Relaxed structures: Co(0001) on SrMoO4(112) (scheelite structure)

The metal film is strained to fit the substrate, and the learned potential PET-MAD placed it. DFT then relaxed the substrate's upper half and the film's two nearest planes, with the rest of the film rigid.

The strained film alone (80 Co atoms), relaxed in r2SCAN+rVV10:
80
Lattice="-7.6151 7.0613 0 -7.6151 -7.0613 0 0 0 27.8145" pbc="T T F"
Co -7.663 -4.448 16.628
Co -9.944 -3.737 16.626
Co -5.759 -2.679 16.627
Co -8.044 -1.975 16.626
Co -10.325 -1.264 16.626
Co -3.854 -0.912 16.626
Co -12.61 -0.559 16.625
Co -6.138 -0.205 16.626
Co -14.89 0.149 16.625
Co -8.424 0.499 16.627
Co -1.95 0.853 16.629
Co -10.708 1.204 16.627
Co -4.235 1.559 16.626
Co -12.991 1.91 16.626
Co -6.522 2.259 16.625
Co -8.804 2.972 16.628
Co -11.089 3.676 16.626
Co -4.615 4.031 16.626
Co -6.901 4.736 16.627
Co -9.189 5.432 16.626
Co -6.724 -5.617 18.539
Co -9.009 -4.91 18.543
Co -4.821 -3.852 18.54
Co -7.105 -3.146 18.539
Co -9.389 -2.439 18.541
Co -2.917 -2.087 18.54
Co -11.673 -1.733 18.539
Co -5.201 -1.381 18.54
Co -13.957 -1.029 18.539
Co -7.486 -0.677 18.54
Co -1.012 -0.321 18.537
Co -9.769 0.033 18.543
Co -3.296 0.386 18.54
Co -12.056 0.737 18.541
Co -5.581 1.091 18.54
Co -7.867 1.795 18.539
Co -10.151 2.506 18.543
Co -3.678 2.858 18.54
Co -5.963 3.561 18.538
Co -8.246 4.27 18.541
Co -7.362 -6.812 20.56
Co -5.458 -5.046 20.56
Co -7.743 -4.34 20.56
Co -10.027 -3.634 20.56
Co -3.554 -3.281 20.56
Co -5.839 -2.575 20.56
Co -8.123 -1.869 20.56
Co -1.65 -1.516 20.56
Co -10.408 -1.162 20.56
Co -3.935 -0.809 20.56
Co -12.692 -0.456 20.56
Co -6.22 -0.103 20.56
Co -8.504 0.603 20.56
Co -2.031 0.956 20.56
Co -10.789 1.309 20.56
Co -4.316 1.662 20.56
Co -6.6 2.368 20.56
Co -8.885 3.074 20.56
Co -4.697 4.134 20.56
Co -6.981 4.84 20.56
Co -6.854 -5.399 22.564
Co -9.139 -4.693 22.564
Co -4.95 -3.634 22.564
Co -7.235 -2.928 22.564
Co -9.519 -2.222 22.564
Co -3.047 -1.869 22.564
Co -11.804 -1.516 22.564
Co -5.331 -1.163 22.564
Co -14.088 -0.81 22.564
Co -7.616 -0.456 22.564
Co -1.143 -0.103 22.564
Co -9.9 0.25 22.564
Co -3.427 0.603 22.564
Co -12.185 0.956 22.564
Co -5.712 1.309 22.564
Co -7.996 2.015 22.564
Co -10.281 2.721 22.564
Co -3.808 3.074 22.564
Co -6.093 3.78 22.564
Co -8.377 4.486 22.564

The substrate's slab alone (12 Mo, 48 O and 12 Sr atoms), relaxed in r2SCAN+rVV10:
72
Lattice="-7.6151 7.0613 0 -7.6151 -7.0613 0 0 0 27.8145" pbc="T T F"
O -9.287 -0.771 5.5
O -1.672 -0.771 5.5
O -8.986 -4.62 6.338
O -8.986 2.441 6.338
O -7.15 -2.454 6.569
O -7.15 4.608 6.569
O -6.095 -5.081 6.823
O -6.095 1.98 6.823
Mo -7.544 -4.057 7.159
Mo -9.571 -0.568 7.163
Mo -1.956 -0.568 7.163
Sr -11.322 2.868 7.239
Sr -3.707 2.868 7.239
Mo -7.544 3.004 7.159
Sr -13.449 -0.481 7.258
Sr -5.834 -0.481 7.258
O -11.066 0.44 7.301
O -3.451 0.44 7.301
O -10.024 -2.161 7.852
O -2.409 -2.161 7.852
O -8.104 0.089 7.988
O -0.489 0.089 7.988
O -5.301 -2.66 8.649
O -5.301 4.401 8.649
O -7.912 -4.037 8.914
O -7.912 3.024 8.914
O -12.864 0.282 9.538
O -5.249 0.282 9.538
O -11.057 2.499 9.691
O -3.442 2.499 9.691
O -9.989 -0.118 10.152
O -2.374 -0.118 10.152
Sr -7.615 -6.159 10.372
Sr -9.519 -2.629 10.372
Mo -5.711 -2.628 10.372
Mo -11.423 0.902 10.372
Sr -7.615 0.902 10.372
Mo -3.808 0.902 10.372
Sr -9.519 4.433 10.372
Mo -5.711 4.433 10.372
O -7.131 -1.6 10.598
O -7.131 5.461 10.598
O -6.075 -4.222 11.068
O -6.075 2.84 11.068
O -11.883 -2.009 11.204
O -4.268 -2.009 11.204
O -9.222 -4.749 11.831
O -9.222 2.312 11.831
O -11.832 0.934 12.095
O -4.216 0.934 12.095
O -9.023 -1.814 12.756
O -9.023 5.247 12.756
O -14.721 0.436 12.895
O -7.106 0.436 12.895
Sr -5.809 -4.592 13.512
O -6.063 -2.163 13.453
Sr -11.295 -1.246 13.484
Sr -3.68 -1.246 13.484
Sr -5.809 2.469 13.512
O -6.063 4.898 13.453
Mo -9.588 -4.73 13.586
Mo -7.559 -1.157 13.585
Mo -9.588 2.331 13.586
Mo -7.559 5.905 13.585
O -11.036 -3.705 13.923
O -11.036 3.356 13.923
O -9.982 0.728 14.176
O -2.367 0.728 14.176
O -8.147 -4.168 14.406
O -8.147 2.893 14.406
O -7.85 -0.953 15.246
O -7.85 6.108 15.246

The strained film alone (80 Co atoms), relaxed in r2SCAN+rVV10:
80
Lattice="-7.6151 7.0613 0 -7.6151 -7.0613 0 0 0 27.8145" pbc="T T F"
Co -9.051 -5.65 17.551
Co -7.147 -3.885 17.551
Co -9.431 -3.179 17.551
Co -11.716 -2.473 17.551
Co -5.243 -2.12 17.551
Co -7.528 -1.413 17.551
Co -9.812 -0.707 17.551
Co -3.339 -0.354 17.551
Co -12.097 -0.001 17.551
Co -5.624 0.352 17.551
Co -14.381 0.705 17.551
Co -7.908 1.058 17.551
Co -10.193 1.764 17.551
Co -3.72 2.117 17.551
Co -12.477 2.47 17.551
Co -6.005 2.823 17.551
Co -8.289 3.53 17.551
Co -10.574 4.236 17.551
Co -6.385 5.295 17.551
Co -8.67 6.001 17.551
Co -6.213 -5.057 19.465
Co -8.498 -4.351 19.465
Co -10.782 -3.645 19.465
Co -4.31 -3.292 19.465
Co -6.594 -2.586 19.465
Co -8.879 -1.88 19.465
Co -2.406 -1.527 19.465
Co -11.163 -1.174 19.465
Co -4.69 -0.821 19.465
Co -13.448 -0.468 19.465
Co -6.975 -0.114 19.465
Co -0.502 0.239 19.465
Co -9.259 0.592 19.465
Co -2.786 0.945 19.465
Co -11.544 1.298 19.465
Co -5.071 1.651 19.465
Co -7.356 2.357 19.465
Co -9.64 3.063 19.465
Co -5.452 4.122 19.465
Co -7.736 4.828 19.465
Co -9.052 -5.621 21.485
Co -7.148 -3.855 21.485
Co -9.432 -3.149 21.485
Co -11.717 -2.443 21.485
Co -5.244 -2.09 21.485
Co -7.529 -1.384 21.485
Co -9.813 -0.678 21.485
Co -3.34 -0.325 21.485
Co -12.098 0.028 21.485
Co -5.625 0.381 21.485
Co -14.382 0.735 21.485
Co -7.909 1.088 21.485
Co -10.194 1.794 21.485
Co -3.721 2.147 21.485
Co -12.478 2.5 21.485
Co -6.006 2.853 21.485
Co -8.29 3.559 21.485
Co -10.575 4.265 21.485
Co -6.386 5.324 21.485
Co -8.671 6.03 21.485
Co -6.259 -4.915 23.489
Co -8.544 -4.208 23.489
Co -10.828 -3.502 23.489
Co -4.356 -3.149 23.489
Co -6.64 -2.443 23.489
Co -8.925 -1.737 23.489
Co -2.452 -1.384 23.489
Co -11.209 -1.031 23.489
Co -4.736 -0.678 23.489
Co -13.494 -0.325 23.489
Co -7.021 0.028 23.489
Co -0.548 0.381 23.489
Co -9.305 0.734 23.489
Co -2.833 1.087 23.489
Co -11.59 1.441 23.489
Co -5.117 1.794 23.489
Co -7.402 2.5 23.489
Co -9.686 3.206 23.489
Co -5.498 4.265 23.489
Co -7.782 4.971 23.489
